Relaxed structures: R-3m RbHoO2(10-11) on F-43m GaAs(110)

2 cells of RbHoO2(10-11) on 2 of GaAs(110), with [01-1-1] along [1-1-2]; the film is strained by +4.5% and −4.3% in the plane and +0.1% along its normal. The learned potential PET-MAD placed the film on the substrate, for up to three pairs of terminations. DFT then relaxed up to 6 Å on each side of the interface, with the rest of the substrate held and the rest of the film rigid, and the same atoms of each slab alone.

The interface (24 As, 24 Ga, 14 Ho, 28 O and 14 Rb atoms), relaxed in r2SCAN+rVV10:
104
Lattice="3.9949 5.6497 0 -3.9949 5.6497 0 0 0 60.48" pbc="T T F"
As -0.008 1.229 7.446
As -0.008 6.878 7.446
Ga -2.005 8.071 8.115
Ga 1.99 8.071 8.115
Ga -0.001 0.015 9.6
Ga -0.001 5.665 9.6
As -2 4.246 9.7
As 1.995 4.246 9.7
As -0.001 1.387 11.666
As -0.001 7.037 11.666
Ga -1.998 8.46 11.697
Ga 1.997 8.46 11.697
Ga 0 0 13.679
As -1.998 4.237 13.679
As 1.997 4.237 13.679
Ga 0 5.65 13.679
As 0 1.412 15.676
Ga -1.997 2.825 15.676
Ga 1.997 2.825 15.676
As 0 7.062 15.676
Ga 0 0 17.674
As -1.998 4.237 17.674
As 1.997 4.237 17.674
Ga 0 5.65 17.674
As 0 1.412 19.671
Ga -1.997 2.825 19.671
Ga 1.997 2.825 19.671
As 0 7.062 19.671
Ga 0 0 21.669
As -1.998 4.237 21.669
As 1.997 4.237 21.669
Ga 0 5.65 21.669
As 0 1.412 23.666
Ga -1.997 2.825 23.666
Ga 1.997 2.825 23.666
As 0 7.062 23.666
Ga 0.003 11.28 25.607
As -1.995 4.218 25.693
As 1.992 4.239 25.654
Ga -0.006 5.667 25.714
As 0.023 1.494 27.559
Ga -1.927 8.502 27.673
Ga 1.953 8.48 27.742
As -0.002 7.01 27.78
Ga 0.001 10.822 28.912
As 2.05 4.14 29.76
Ga -0.035 5.556 29.83
As -2.075 4.127 29.855
Rb -0.161 1.765 31.099
O 0.018 6.183 31.585
O 1.581 3.031 32.511
Ho -0.346 8.108 32.79
Ho 1.67 5.143 32.9
O -0.285 10.261 33.527
Rb -1.571 4.535 33.585
O 1.72 7.368 33.575
Rb 0.4 1.71 34.374
O 1.042 4.799 34.934
O -0.875 7.605 34.859
Ho 1.101 6.943 35.704
Ho -0.879 9.752 35.732
O 3.108 6.228 36.537
O 1.114 9.103 36.509
Rb -0.194 3.505 37.169
Rb -2.192 6.33 37.169
O 2.446 3.613 37.839
O 0.448 6.438 37.839
Ho 2.474 5.772 38.645
Ho 0.476 8.597 38.645
O -1.494 2.277 39.453
O -3.492 5.102 39.453
Rb 1.15 2.385 40.123
Rb -0.848 5.21 40.123
O 1.792 5.319 40.792
O -0.205 8.143 40.792
Ho 1.82 7.478 41.599
Ho -0.177 10.303 41.599
O -0.15 1.158 42.406
O -2.148 3.983 42.406
Rb 0.496 4.091 43.076
Rb -1.501 6.916 43.076
O 1.139 7.024 43.745
O -0.858 9.849 43.745
Ho 3.164 6.359 44.552
Ho 1.167 9.184 44.552
O -0.804 2.863 45.359
O -2.801 5.688 45.359
Rb 1.84 2.972 46.029
Rb -0.157 5.797 46.029
O 2.522 5.869 46.705
O 0.524 8.693 46.697
Ho -1.46 2.381 47.504
Ho -3.455 5.187 47.506
O 0.6 1.708 48.304
O -1.378 4.562 48.328
Rb 1.266 4.775 49.321
Rb -0.728 7.584 49.258
O 1.931 7.585 49.642
O -0.048 10.344 49.661
Ho -0.019 1.273 50.348
Ho -1.931 4.159 50.414
O -0.073 3.262 51.285
O -2.152 6.175 51.303
Rb -2.104 8.283 52.972

The strained slab of R-3m RbHoO2(10-11) alone (14 Ho, 28 O and 14 Rb atoms), relaxed in r2SCAN+rVV10:
56
Lattice="3.9949 5.6497 0 -3.9949 5.6497 0 0 0 35.84" pbc="T T F"
Rb -0.496 3.705 6.974
O -0.187 5.965 8.344
O 1.715 3.241 8.361
Ho 1.69 5.239 9.249
Ho -0.408 7.995 9.182
O 1.714 7.47 9.897
O -0.263 10.212 9.931
Rb 0.407 1.708 10.306
Rb -1.604 4.567 10.372
O -0.94 7.598 11.238
O 1.077 4.809 11.264
Ho 1.122 6.973 12.057
Ho -0.876 9.777 12.059
O 3.123 6.282 12.84
O 1.125 9.106 12.851
Rb -0.186 3.53 13.506
Rb -2.183 6.355 13.506
O 2.454 3.638 14.175
O 0.457 6.463 14.175
Ho 2.482 5.798 14.982
Ho 0.485 8.623 14.982
O -1.486 2.302 15.79
O -3.483 5.127 15.79
Rb 1.158 2.411 16.459
Rb -0.839 5.235 16.459
O 1.801 5.344 17.129
O -0.196 8.169 17.129
Ho 1.829 7.503 17.935
Ho -0.169 10.328 17.935
O -0.142 1.183 18.743
O -2.139 4.008 18.743
Rb 0.505 4.116 19.413
Rb -1.492 6.941 19.413
O 1.148 7.049 20.082
O -0.85 9.874 20.082
Ho 3.173 6.384 20.889
Ho 1.175 9.209 20.889
O -0.795 2.889 21.696
O -2.793 5.713 21.696
Rb 1.849 2.997 22.366
Rb -0.148 5.822 22.366
O 2.531 5.894 23.042
O 0.533 8.718 23.034
Ho -1.451 2.406 23.841
Ho -3.446 5.212 23.843
O 0.608 1.733 24.641
O -1.37 4.587 24.665
Rb -0.719 7.609 25.595
Rb 1.275 4.801 25.657
O 1.939 7.61 25.979
O -0.039 10.369 25.998
Ho -0.01 1.298 26.685
Ho -1.923 4.184 26.751
O -0.064 3.287 27.622
O -2.144 6.201 27.64
Rb -2.095 8.308 29.309
